Relaxed structures from a DFT study of interstitial O in a stack of amorphous SiO2 between Mo(110) electrodes with 1.8 more O per nm²

They can include metastable forms and reference structures, such as a clean host or a free molecule. Learned potentials proposed many of the starting structures, and made any amorphous part.

A periodic cell (Mo80O89Si42), relaxed in r2SCAN:
211
Lattice="10.3305 0 0 -0.961 10.8722 0 0.6395 -0.0669 28.3016" pbc="T T T"
Mo 8.099 3.041 0.039
Mo 5.224 6.383 0.044
Mo 2.564 7.12 0.047
Mo -0.361 10.63 0.042
Mo 8.256 0.4 0.102
Mo 3.053 1.659 0.068
Mo 5.423 3.716 0.057
Mo 2.876 4.232 0.058
Mo 7.843 5.831 0.079
Mo 0.036 7.712 0.135
Mo 7.467 8.494 0.077
Mo 2.208 9.795 0.158
Mo 9.473 1.32 2.198
Mo 6.832 2.027 2.225
Mo 4.241 2.657 2.239
Mo 1.551 3.352 2.201
Mo 9.246 4.037 2.211
Mo 6.613 4.714 2.225
Mo 3.976 5.402 2.2
Mo 9.006 6.736 2.209
Mo 6.33 7.451 2.183
Mo 3.733 8.105 2.238
Mo 1.098 8.8 2.249
Mo 8.783 9.458 2.189
Mo 6.116 10.193 2.19
Mo 3.529 10.803 2.171
Mo 1.779 0.656 2.255
Mo 1.33 6.055 2.252
Mo 8.29 0.307 4.436
Mo 5.658 0.972 4.445
Mo 3.006 1.639 4.441
Mo 8.07 3.006 4.427
Mo 2.772 4.36 4.45
Mo 7.801 5.735 4.444
Mo 5.157 6.413 4.449
Mo 7.556 8.464 4.441
Mo 4.934 9.123 4.446
Mo 0.355 2.346 4.47
Mo 5.407 3.689 4.461
Mo 0.13 5.055 4.459
Mo 2.536 7.086 4.462
Mo -0.114 7.769 4.452
Mo 2.295 9.808 4.471
Mo -0.366 10.51 4.455
Mo 6.594 4.7 6.646
Mo 9.013 6.758 6.646
Mo 3.516 10.802 6.613
Mo 1.792 0.644 6.719
Mo 9.496 1.31 6.729
Mo 6.839 1.984 6.697
Mo 4.193 2.657 6.701
Mo 1.556 3.345 6.672
Mo 9.24 4.03 6.694
Mo 3.949 5.403 6.695
Mo 1.327 6.052 6.728
Mo 6.365 7.449 6.684
Mo 3.739 8.068 6.74
Mo 1.086 8.787 6.658
Mo 8.774 9.478 6.68
Mo 6.113 10.134 6.708
Mo 8.462 0.344 8.833
Mo 3.067 1.53 8.786
Mo 0.025 4.976 8.785
Mo 7.735 5.77 8.792
Mo -0.128 7.831 8.813
Mo 7.552 8.434 8.824
Mo 2.363 9.769 8.797
Mo 5.675 0.994 8.878
Mo 7.924 3.019 8.899
Mo 5.208 3.847 8.934
Mo 5.207 6.335 8.857
Mo 5.012 9.3 8.943
Mo 0.271 2.424 8.968
Mo 2.627 4.233 8.978
Mo 2.593 7.181 8.95
Mo -0.299 10.355 8.961
O 6.36 2.516 10.002
O 1.955 2.6 10.051
O 9.354 6.23 10.183
O 9.935 0.719 10.422
O 4.071 6.786 10.56
O 6.51 8.753 10.563
Si 1.216 9.106 10.907
Si 4.023 5.184 11.025
O 2.377 5.049 11.36
Si 9.641 6.734 11.739
O 0.503 7.822 11.669
Si 9.53 0.711 12.063
Si 7.173 8.698 12.063
O 8.278 7.478 12.202
O 1.799 9.916 12.168
O 8.664 2.031 12.31
O 4.873 4.78 12.318
O 7.859 10.144 12.324
O -0.061 5.42 12.446
Si 1.425 4.758 12.679
O 6.223 2.353 12.849
O 1.425 3.168 12.875
O 0.511 0.729 12.996
O 5.984 8.403 13.101
Si 5.696 3.782 13.32
O 4.043 10.243 13.434
Si 7.86 2.732 13.624
Si 2.439 10.445 13.552
O 2.951 1.115 13.736
Si 1.48 1.798 13.745
O 7.204 4.309 13.674
O 2.105 5.472 13.941
Si 5.013 9.149 14.155
O 9.277 3.326 14.446
O 4.746 3.676 14.641
O 7.612 1.561 14.769
O 1.911 9.566 14.825
O 4.04 8.07 14.884
O 5.947 9.915 15.213
O 1.063 2.108 15.279
Si 1.955 5.558 15.559
Si 10.237 3.204 15.708
Si 2.68 8.429 15.706
Si 6.97 0.547 15.793
O 1.731 7.132 15.905
O 0.722 4.609 16.029
Si 4.646 4.191 16.148
O 3.379 5.192 16.232
O 5.509 0.975 16.338
O 6.113 4.812 16.574
O 7.893 0.505 17.107
O 9.486 2.714 17.089
O 3.088 9.044 17.167
O 4.293 3.071 17.252
O 5.326 7.168 17.358
Si 4.747 1.585 17.621
Si 6.393 5.938 17.691
O 3.422 0.689 17.832
Si 8.953 1.412 17.893
O 7.963 6.315 17.938
O 0.745 9.523 18.027
O 10.192 0.425 18.116
Si 2.267 10.007 18.18
Si 4.494 6.821 18.744
O 2.917 6.418 18.799
O 8.807 8.671 18.841
Si 9.764 9.985 18.832
O 5.618 1.609 19
O 0.199 6.619 19.007
Si 8.95 7.06 19.019
O 5.554 5.59 19.093
O 8.225 1.728 19.333
O 4.739 8.064 19.706
O 2.679 9.881 19.738
Si 1.624 6.447 19.797
Si 6.829 1.181 19.976
O 5.836 10.439 20.17
O -0.175 10.487 20.313
O 8.377 6.683 20.486
O 1.577 5.073 20.664
Si 5.297 9.067 20.812
O 1.893 7.644 20.857
Si 2.514 9.114 21.152
O 6.683 1.757 21.507
O 6.559 8.386 21.552
Si 7.456 7.05 21.733
O 4.007 9.203 21.81
Si 0.043 10.496 21.897
Si 1.411 4.438 22.129
O 6.52 5.807 22.124
O 10.415 3.499 22.177
O 1.472 9.795 22.184
O 2.641 3.429 22.547
O 9.046 9.761 22.462
O 1.114 1.078 22.587
O 8.947 1.342 22.813
Si 7.359 1.565 22.959
Si 10.329 2.14 23.065
O 8.354 7.335 23.053
O 5.014 4.153 23.253
O 1.351 5.616 23.256
Si 5.852 5.486 23.543
Si 8.524 8.819 23.64
O 6.65 0.398 23.845
O 7.325 2.911 23.837
Si 3.654 3.51 23.8
O 4.903 6.668 24.065
O 7.195 9.262 24.462
O 10.568 2.576 24.619
O 9.797 8.789 24.647
O 4.05 2.21 24.697
O 6.933 5.246 24.751
Si 1.853 5.628 24.812
O 4.479 9.081 24.773
O 3.022 4.514 24.899
Si 5.807 10.028 24.883
O 2.543 7.102 25.103
Si 7.28 3.737 25.192
Si 4.131 7.547 25.167
O 0.552 5.057 25.678
Si 10.375 3.451 26.002
O 6.074 3.148 26.128
O 8.659 3.647 26.063
Si 9.864 8.844 26.212
Si 4.562 2.322 26.273
O 5.864 10.433 26.47
O 4.707 7.358 26.722
O 1.003 9.168 26.835
O 9.355 7.444 26.926
O 8.913 9.974 26.944
O 2.571 5.486 27.223
Mo 5.567 9.045 28.137
Mo 6.251 0.811 28.222
Mo 0.973 2.323 28.254
Mo 0.873 5.009 28.274

A periodic cell (Mo80O89Si42), relaxed in r2SCAN:
211
Lattice="10.3305 0 0 -0.961 10.8722 0 0.6395 -0.0669 28.3016" pbc="T T T"
Mo 0.337 2.375 -0.001
Mo 0.229 5.079 0.007
Mo 8.259 0.398 0.142
Mo 3.053 1.635 0.112
Mo 8.097 3.022 0.074
Mo 5.414 3.693 0.088
Mo 2.872 4.213 0.086
Mo 7.835 5.81 0.101
Mo 5.212 6.367 0.064
Mo 2.56 7.11 0.086
Mo 0.026 7.719 0.103
Mo 7.468 8.462 0.091
Mo -0.364 10.613 0.056
Mo 2.209 9.783 0.193
Mo 9.475 1.306 2.231
Mo 1.55 3.339 2.228
Mo 9.241 4.024 2.244
Mo 3.979 5.383 2.231
Mo 9.007 6.728 2.222
Mo 6.333 7.433 2.211
Mo 8.786 9.437 2.206
Mo 6.12 10.173 2.218
Mo 3.534 10.782 2.199
Mo 1.777 0.639 2.29
Mo 6.83 2.016 2.258
Mo 4.243 2.641 2.269
Mo 6.615 4.707 2.25
Mo 1.321 6.044 2.28
Mo 3.737 8.08 2.274
Mo 1.095 8.785 2.261
Mo 8.292 0.29 4.455
Mo 5.663 0.956 4.48
Mo 3.016 1.616 4.47
Mo 0.348 2.34 4.497
Mo 8.061 3.001 4.47
Mo 5.413 3.676 4.492
Mo 2.78 4.343 4.48
Mo 0.129 5.05 4.475
Mo 7.804 5.726 4.48
Mo 5.165 6.389 4.491
Mo 2.542 7.075 4.484
Mo -0.119 7.758 4.474
Mo 7.561 8.446 4.456
Mo 4.944 9.098 4.49
Mo 2.3 9.784 4.497
Mo -0.366 10.491 4.472
Mo 1.794 0.638 6.735
Mo 9.489 1.315 6.742
Mo 6.841 1.976 6.733
Mo 4.189 2.641 6.724
Mo 1.543 3.335 6.668
Mo 6.596 4.693 6.708
Mo 3.932 5.383 6.708
Mo 1.329 6.045 6.728
Mo 9.039 6.763 6.659
Mo 1.113 8.787 6.663
Mo 8.79 9.483 6.701
Mo 6.142 10.11 6.713
Mo 3.539 10.774 6.671
Mo 9.226 4.039 6.751
Mo 6.382 7.404 6.763
Mo 3.771 8.023 6.797
Mo 3.062 1.496 8.799
Mo 0.065 5.008 8.825
Mo -0.136 7.786 8.835
Mo 7.554 8.464 8.827
Mo 2.342 9.76 8.801
Mo 8.374 0.412 8.87
Mo 5.744 0.855 8.864
Mo 5.265 3.749 8.858
Mo 2.613 4.211 8.928
Mo 2.577 7.152 8.949
Mo -0.313 10.322 8.944
Mo 0.278 2.409 8.963
Mo 7.923 3.016 8.95
Mo 7.805 5.757 8.961
Mo 5.242 6.26 9.019
Mo 5.048 9.286 9.018
O 1.975 2.584 10.047
O 9.467 6.279 10.273
O 10.003 0.752 10.376
O 6.46 3.178 10.526
O 3.917 6.758 10.614
O 6.469 8.61 10.614
O 6.703 5.744 10.716
Si 1.108 8.951 10.867
Si 3.775 5.157 11
O 2.191 4.973 11.401
Si 6.386 4.411 11.641
Si 9.656 6.744 11.861
O 0.582 7.756 11.886
O 1.609 10.046 11.947
Si 9.587 0.727 12.001
O 4.828 4.625 12.127
Si 7.175 8.735 12.096
O 7.827 10.217 12.156
O 8.859 2.141 12.268
O 8.318 7.553 12.298
O -0.173 5.371 12.584
Si 1.318 4.698 12.758
O 7.383 4.164 12.869
O 0.485 0.649 13.025
O 1.341 3.111 13.01
O 3.885 10.124 13.125
O 6.104 8.649 13.282
Si 2.303 10.308 13.386
Si 8.132 2.866 13.578
O 2.883 0.965 13.809
Si 1.44 1.695 13.814
O 2.122 5.465 13.897
O 7.137 1.773 14.109
Si 4.966 9.432 14.145
O 1.819 9.253 14.537
O 9.202 3.425 14.696
O 4.174 8.265 14.957
O 5.471 10.571 15.118
O 0.943 1.97 15.326
O 5.29 2.598 15.361
Si 2.223 5.377 15.512
Si 6.394 1.298 15.61
Si 2.707 8.391 15.622
O 3.658 4.725 15.847
Si 10.322 3.184 15.883
O 0.945 4.508 16.042
O 2.114 6.924 15.98
Si 4.853 3.756 16.372
O 7.772 1.617 16.454
O 6.23 4.59 16.76
O 2.764 9.212 17.011
O 5.548 0.849 17.062
O 5.242 6.937 17.317
O 9.757 2.787 17.363
Si 8.657 1.617 17.758
O 4.284 3.115 17.75
Si 6.388 5.818 17.786
O 0.358 9.804 17.806
O 9.381 0.187 17.98
O 3.142 0.786 18.049
O 7.948 6.255 18.008
Si 4.568 1.558 18.09
Si 1.92 10.076 18.073
Si 9.401 10.058 18.737
O 2.9 6.273 18.83
Si 4.46 6.751 18.757
O 8.727 8.598 18.948
O 0.184 6.592 19.059
Si 8.923 7.001 19.099
O 7.821 1.848 19.156
O 5.582 5.624 19.239
O 4.652 8.132 19.535
O 5.196 1.502 19.6
O 2.307 9.595 19.557
Si 1.605 6.318 19.838
Si 6.684 1.162 20.1
O 5.873 10.412 20.207
O -0.468 10.709 20.165
O 8.363 6.609 20.567
O 1.483 4.931 20.68
Si 5.205 9.043 20.729
O 1.948 7.441 20.955
Si 2.361 9.006 21.04
O 6.376 8.241 21.505
O 6.83 1.71 21.627
O 3.861 9.259 21.645
Si -0.14 10.508 21.734
Si 7.375 6.993 21.762
O 1.239 9.702 21.965
Si 1.341 4.354 22.171
O 6.525 5.71 22.209
O 10.341 3.421 22.288
O 8.889 9.734 22.323
O 1.041 1.008 22.567
O 2.584 3.364 22.606
Si 7.368 1.559 23.117
O 8.238 7.368 23.088
O 8.946 1.244 23.163
Si 10.334 2.069 23.193
O 4.965 4.123 23.32
O 1.297 5.561 23.273
Si 5.814 5.45 23.613
Si 8.427 8.877 23.595
O 7.327 2.981 23.864
Si 3.604 3.475 23.851
O 6.532 0.48 24.001
O 4.867 6.659 24.084
O 7.104 9.321 24.426
O 9.698 8.921 24.61
O 0.359 2.539 24.719
O 4.008 2.184 24.757
Si 1.813 5.606 24.821
O 4.409 9.073 24.794
O 2.977 4.493 24.938
O 6.854 5.244 24.871
Si 5.725 10.034 24.929
O 2.499 7.079 25.114
Si 4.086 7.53 25.186
Si 7.272 3.738 25.256
O 0.53 5.053 25.723
Si 10.391 3.442 26.063
O 8.67 3.621 26.095
O 6.09 3.071 26.175
Si 9.813 8.876 26.179
Si 4.551 2.298 26.315
O 5.815 10.377 26.529
O 4.672 7.347 26.741
O 0.958 9.175 26.806
O 9.338 7.461 26.888
O 8.873 9.975 26.978
O 2.567 5.476 27.265
Mo 5.564 9.013 28.174
Mo 6.242 0.786 28.259

A periodic cell (Mo80O89Si42), relaxed in r2SCAN:
211
Lattice="10.3305 0 0 -0.961 10.8722 0 0.6395 -0.0669 28.3016" pbc="T T T"
Mo 0.298 2.388 0.025
Mo 0.182 5.089 0.019
Mo 3.012 1.653 0.12
Mo 8.056 3.031 0.079
Mo 5.376 3.71 0.092
Mo 2.835 4.23 0.084
Mo 7.797 5.811 0.144
Mo 5.168 6.383 0.067
Mo 2.522 7.122 0.091
Mo -0.044 7.713 0.107
Mo 7.433 8.48 0.086
Mo -0.401 10.627 0.081
Mo 8.216 0.41 0.157
Mo 2.162 9.784 0.197
Mo 9.43 1.32 2.247
Mo 1.513 3.353 2.241
Mo 3.938 5.4 2.235
Mo 8.969 6.744 2.239
Mo 6.292 7.453 2.222
Mo 8.747 9.451 2.216
Mo 6.076 10.188 2.221
Mo 3.492 10.798 2.207
Mo 1.739 0.653 2.304
Mo 6.789 2.031 2.266
Mo 4.199 2.658 2.275
Mo 9.201 4.037 2.262
Mo 6.572 4.724 2.255
Mo 1.281 6.061 2.286
Mo 3.696 8.096 2.279
Mo 1.056 8.8 2.268
Mo 8.246 0.304 4.468
Mo 5.615 0.972 4.487
Mo 2.977 1.63 4.483
Mo 0.308 2.356 4.507
Mo 8.015 3.02 4.48
Mo 5.368 3.693 4.499
Mo 2.737 4.359 4.494
Mo 0.095 5.058 4.485
Mo 7.759 5.744 4.489
Mo 5.118 6.404 4.499
Mo 2.496 7.09 4.496
Mo -0.162 7.774 4.492
Mo 7.513 8.469 4.454
Mo 4.891 9.116 4.498
Mo 2.254 9.797 4.509
Mo -0.406 10.506 4.481
Mo 8.996 6.777 6.636
Mo 1.745 0.651 6.746
Mo 9.444 1.339 6.735
Mo 6.78 1.994 6.727
Mo 4.133 2.666 6.741
Mo 1.517 3.35 6.691
Mo 6.548 4.706 6.732
Mo 3.895 5.394 6.73
Mo 6.326 7.431 6.734
Mo 1.07 8.806 6.69
Mo 8.75 9.502 6.726
Mo 6.089 10.132 6.722
Mo 3.472 10.782 6.706
Mo 9.175 4.057 6.754
Mo 1.29 6.06 6.751
Mo 3.714 8.058 6.8
Mo 5.65 0.878 8.839
Mo 3.006 1.527 8.821
Mo 0.032 5.011 8.813
Mo 7.517 8.461 8.805
Mo 8.281 0.489 8.87
Mo 0.251 2.439 8.946
Mo 7.877 2.993 8.944
Mo 5.214 3.75 8.932
Mo 7.775 5.902 8.934
Mo -0.186 7.782 8.898
Mo 2.253 9.803 8.86
Mo -0.375 10.342 8.94
Mo 2.62 4.25 9.003
Mo 5.197 6.327 8.967
Mo 2.509 7.188 8.968
Mo 4.998 9.271 9.024
O 1.913 2.613 10.074
O 9.427 6.18 10.278
O 9.913 0.792 10.363
O 6.585 3.413 10.525
O 6.602 5.89 10.593
O 3.916 6.919 10.598
O 6.51 8.8 10.604
Si 3.985 5.318 11.001
Si 0.941 8.613 10.964
O 2.421 4.936 11.335
Si 6.554 4.561 11.776
Si 9.45 6.401 11.946
O 1.51 9.799 11.936
Si 9.58 0.819 11.983
O 0.402 7.5 12.033
Si 7.228 8.807 12.079
O 4.985 4.929 12.209
O 8.96 2.288 12.333
O 8.206 5.046 12.3
O 8.283 7.584 12.269
O 7.795 10.34 12.267
O 0.101 5.141 12.57
Si 1.616 4.647 12.715
O 0.568 0.708 12.875
O 3.817 9.979 13.032
O 1.733 3.075 13.06
O 6.797 3.482 13.112
Si 8.407 3.563 13.205
O 6.132 8.689 13.263
Si 2.235 10.102 13.344
Si 1.523 1.639 13.77
O 2.862 0.737 13.885
O 2.368 5.483 13.855
Si 4.968 9.459 14.045
O 1.849 9.027 14.513
O 9.173 3.636 14.642
O 5.468 10.791 14.821
O 4.308 8.4 15.076
O 0.834 1.948 15.209
O 5.472 2.422 15.411
Si 2.387 5.304 15.456
Si 2.795 8.326 15.645
Si 10.329 3.236 15.763
O 3.775 4.543 15.797
Si 6.282 1.09 15.898
O 1.059 4.471 15.942
O 2.355 6.816 16.03
O 7.782 1.472 16.336
Si 4.979 3.642 16.366
O 6.316 4.496 16.789
O 2.737 9.193 17.004
O 9.689 2.819 17.217
O 5.535 0.604 17.255
O 5.241 6.821 17.333
Si 8.672 1.606 17.67
O 4.385 2.978 17.724
Si 6.413 5.739 17.82
O 0.333 9.767 17.791
O 9.421 0.208 17.954
O 7.96 6.213 18.045
O 3.117 0.728 18.128
Si 1.888 10.005 18.09
Si 4.544 1.461 18.224
Si 9.389 10.039 18.737
Si 4.469 6.657 18.79
O 2.907 6.197 18.882
O 8.694 8.587 18.927
O 7.759 1.826 19.02
O 0.194 6.608 19.087
Si 8.925 6.994 19.128
O 5.594 5.523 19.258
O 4.686 8.051 19.539
O 2.282 9.483 19.548
O 5.201 1.471 19.701
Si 1.601 6.278 19.882
Si 6.734 1.116 20.089
O 5.881 10.363 20.125
O -0.473 10.684 20.158
O 8.373 6.62 20.597
O 1.427 4.888 20.7
Si 5.22 9.007 20.713
O 1.977 7.386 21.004
Si 2.36 8.958 21.058
O 6.393 8.247 21.515
O 7.007 1.648 21.586
O 3.87 9.255 21.609
Si -0.153 10.485 21.739
Si 7.386 6.995 21.802
O 1.229 9.673 21.95
Si 1.305 4.325 22.208
O 6.519 5.718 22.216
O 10.312 3.38 22.325
O 8.865 9.72 22.308
O 1.035 0.983 22.56
O 2.558 3.343 22.619
Si 7.4 1.522 23.136
O 8.248 7.374 23.121
O 8.97 1.207 23.301
Si 10.355 2.038 23.253
O 4.931 4.128 23.29
O 1.267 5.544 23.286
Si 5.795 5.438 23.618
Si 8.416 8.894 23.617
O 7.275 2.96 23.829
O 6.504 0.443 23.947
Si 3.588 3.472 23.862
O 4.854 6.65 24.088
O 7.079 9.316 24.427
O 9.695 8.995 24.611
O 4.001 2.186 24.762
O 0.435 2.52 24.75
Si 1.787 5.598 24.842
O 4.381 9.059 24.764
O 2.966 4.499 24.94
O 6.848 5.215 24.856
Si 5.69 10.024 24.924
O 2.472 7.078 25.096
Si 7.258 3.704 25.241
Si 4.06 7.522 25.186
O 0.498 5.037 25.72
O 8.665 3.55 26.044
Si 10.386 3.424 26.087
O 6.076 3.059 26.167
Si 9.804 8.928 26.188
Si 4.529 2.31 26.333
O 5.763 10.389 26.51
O 4.637 7.348 26.734
O 0.947 9.213 26.823
O 9.321 7.506 26.861
O 8.854 10.018 26.979
O 2.514 5.49 27.263
Mo 5.537 9.026 28.179
Mo 6.195 0.794 28.268

A periodic cell (Mo80O88Si42), relaxed in r2SCAN:
210
Lattice="10.3305 0 0 -0.961 10.8722 0 0.6395 -0.0669 28.3016" pbc="T T T"
Mo 0.335 2.387 0.002
Mo 8.258 0.412 0.142
Mo 3.053 1.65 0.111
Mo 8.092 3.038 0.067
Mo 5.413 3.705 0.08
Mo 2.87 4.229 0.081
Mo 7.835 5.821 0.101
Mo 5.21 6.38 0.057
Mo 2.556 7.125 0.085
Mo 0.016 7.734 0.082
Mo 7.467 8.479 0.076
Mo -0.363 10.624 0.051
Mo 2.206 9.797 0.185
Mo 9.478 1.32 2.226
Mo 1.552 3.356 2.224
Mo 9.244 4.039 2.239
Mo 6.618 4.724 2.242
Mo 3.982 5.398 2.225
Mo 9.01 6.743 2.214
Mo 6.336 7.449 2.205
Mo 8.789 9.45 2.199
Mo 6.123 10.187 2.215
Mo 3.536 10.796 2.193
Mo 1.781 0.653 2.286
Mo 6.833 2.032 2.254
Mo 4.247 2.656 2.263
Mo 1.322 6.062 2.272
Mo 3.741 8.096 2.266
Mo 1.097 8.801 2.252
Mo 8.298 0.304 4.45
Mo 5.668 0.969 4.475
Mo 3.021 1.63 4.466
Mo 0.353 2.354 4.492
Mo 8.066 3.016 4.463
Mo 5.418 3.692 4.487
Mo 2.784 4.359 4.474
Mo 0.132 5.066 4.47
Mo 7.809 5.742 4.475
Mo 5.171 6.404 4.485
Mo 2.547 7.089 4.478
Mo -0.114 7.772 4.468
Mo 7.568 8.459 4.453
Mo 4.95 9.111 4.487
Mo 2.305 9.799 4.492
Mo -0.362 10.504 4.468
Mo 1.801 0.655 6.731
Mo 9.497 1.327 6.738
Mo 6.851 1.988 6.727
Mo 4.199 2.656 6.719
Mo 1.549 3.35 6.662
Mo 9.235 4.056 6.743
Mo 6.605 4.708 6.699
Mo 3.941 5.399 6.705
Mo 1.337 6.062 6.722
Mo 9.047 6.78 6.661
Mo 1.124 8.803 6.657
Mo 8.799 9.496 6.698
Mo 6.15 10.122 6.709
Mo 3.549 10.788 6.669
Mo 6.393 7.417 6.766
Mo 3.782 8.036 6.793
Mo 3.072 1.514 8.793
Mo 5.279 3.765 8.85
Mo 0.073 5.024 8.82
Mo -0.116 7.807 8.831
Mo 7.557 8.48 8.834
Mo 2.353 9.778 8.796
Mo 8.387 0.41 8.863
Mo 5.762 0.873 8.865
Mo 7.93 3.037 8.937
Mo 2.619 4.227 8.916
Mo 2.587 7.167 8.948
Mo -0.291 10.333 8.949
Mo 0.283 2.426 8.956
Mo 7.806 5.74 8.97
Mo 5.257 6.27 9.025
Mo 5.061 9.3 9.016
O 1.982 2.602 10.037
O 9.471 6.321 10.25
O 10 0.766 10.359
O 6.453 3.134 10.523
O 3.934 6.757 10.615
O 6.46 8.586 10.631
O 6.743 5.692 10.751
Si 1.16 8.959 10.882
Si 3.781 5.155 10.997
O 2.204 4.993 11.416
Si 6.382 4.356 11.652
Si 9.667 6.758 11.847
O 0.578 7.788 11.896
Si 9.597 0.716 11.984
O 1.81 9.988 11.951
O 4.824 4.598 12.121
Si 7.179 8.729 12.107
O 7.824 10.217 12.128
O 8.862 2.118 12.293
O 8.326 7.55 12.3
O -0.166 5.363 12.522
Si 1.307 4.66 12.744
O 1.371 3.061 12.938
O 7.311 4.053 12.924
O 0.535 0.601 12.953
O 6.156 8.667 13.334
O 4.007 10.228 13.299
Si 2.401 10.284 13.431
Si 8.245 2.891 13.63
O 2.893 0.923 13.835
Si 1.457 1.658 13.77
O 2.064 5.386 13.937
Si 5.087 9.47 14.272
O 7.577 1.762 14.491
O 1.902 9.165 14.513
O 9.371 3.631 14.569
O 4.276 8.299 15.054
O 0.912 1.947 15.261
O 5.693 10.549 15.264
O 5.497 2.481 15.454
Si 2.289 5.282 15.537
Si 2.773 8.337 15.64
Si 10.334 3.189 15.83
O 3.732 4.582 15.761
Si 6.648 1.247 15.872
O 2.254 6.839 15.99
O 1.038 4.423 16.16
Si 4.938 3.67 16.371
O 6.265 4.566 16.781
O 2.706 9.175 17.014
O 9.491 2.703 17.124
O 5.646 0.769 17.225
O 5.192 6.879 17.344
Si 8.375 1.516 17.53
O 4.335 3.063 17.749
O 0.291 9.885 17.741
O 9.243 0.148 17.838
Si 6.364 5.789 17.817
O 3.152 0.769 18.017
O 7.915 6.25 18.029
Si 1.858 10.072 18.041
Si 4.581 1.516 18.152
Si 9.303 10.098 18.645
Si 4.418 6.693 18.789
O 2.86 6.212 18.859
O 8.698 8.61 18.886
O 7.716 1.798 19.047
O 0.147 6.599 19.06
Si 8.889 7.025 19.096
O 5.557 5.58 19.268
O 2.211 9.565 19.523
O 4.592 8.077 19.566
O 5.128 1.487 19.693
Si 1.554 6.304 19.851
Si 6.656 1.128 20.078
O 9.737 10.748 20.092
O 5.811 10.374 20.176
O 8.327 6.677 20.573
O 1.401 4.926 20.702
Si 5.133 9.027 20.735
O 1.905 7.431 20.96
Si 2.28 9.007 21.014
O 6.297 8.245 21.546
O 6.923 1.663 21.596
O 3.775 9.281 21.624
Si -0.237 10.538 21.656
Si 7.34 7.025 21.778
O 1.128 9.71 21.896
Si 1.282 4.366 22.201
O 6.526 5.718 22.221
O 10.275 3.447 22.348
O 8.802 9.777 22.291
O 0.976 1.034 22.488
O 2.527 3.373 22.62
Si 7.361 1.552 23.119
O 8.213 7.408 23.095
Si 10.32 2.074 23.222
O 8.934 1.252 23.3
O 4.916 4.149 23.287
O 1.265 5.581 23.296
Si 5.791 5.453 23.612
Si 8.394 8.923 23.584
O 7.252 2.992 23.825
Si 3.572 3.491 23.844
O 6.489 0.484 23.985
O 4.855 6.67 24.089
O 7.077 9.344 24.436
O 9.678 8.991 24.586
O 3.994 2.203 24.749
O 0.424 2.53 24.735
Si 1.797 5.618 24.837
O 4.381 9.084 24.795
O 2.963 4.508 24.942
O 6.82 5.231 24.878
Si 5.693 10.05 24.926
O 2.484 7.092 25.124
Si 7.256 3.722 25.234
Si 4.072 7.54 25.189
O 0.52 5.054 25.745
O 8.668 3.582 26.043
Si 10.389 3.434 26.063
O 6.091 3.047 26.175
Si 9.809 8.912 26.155
Si 4.535 2.309 26.306
O 5.785 10.398 26.525
O 4.668 7.362 26.742
O 0.954 9.2 26.789
O 9.339 7.493 26.859
O 8.875 10.002 26.976
O 2.564 5.491 27.262
Mo 5.57 9.027 28.168
Mo 6.243 0.802 28.254
Mo 0.86 5.021 28.295
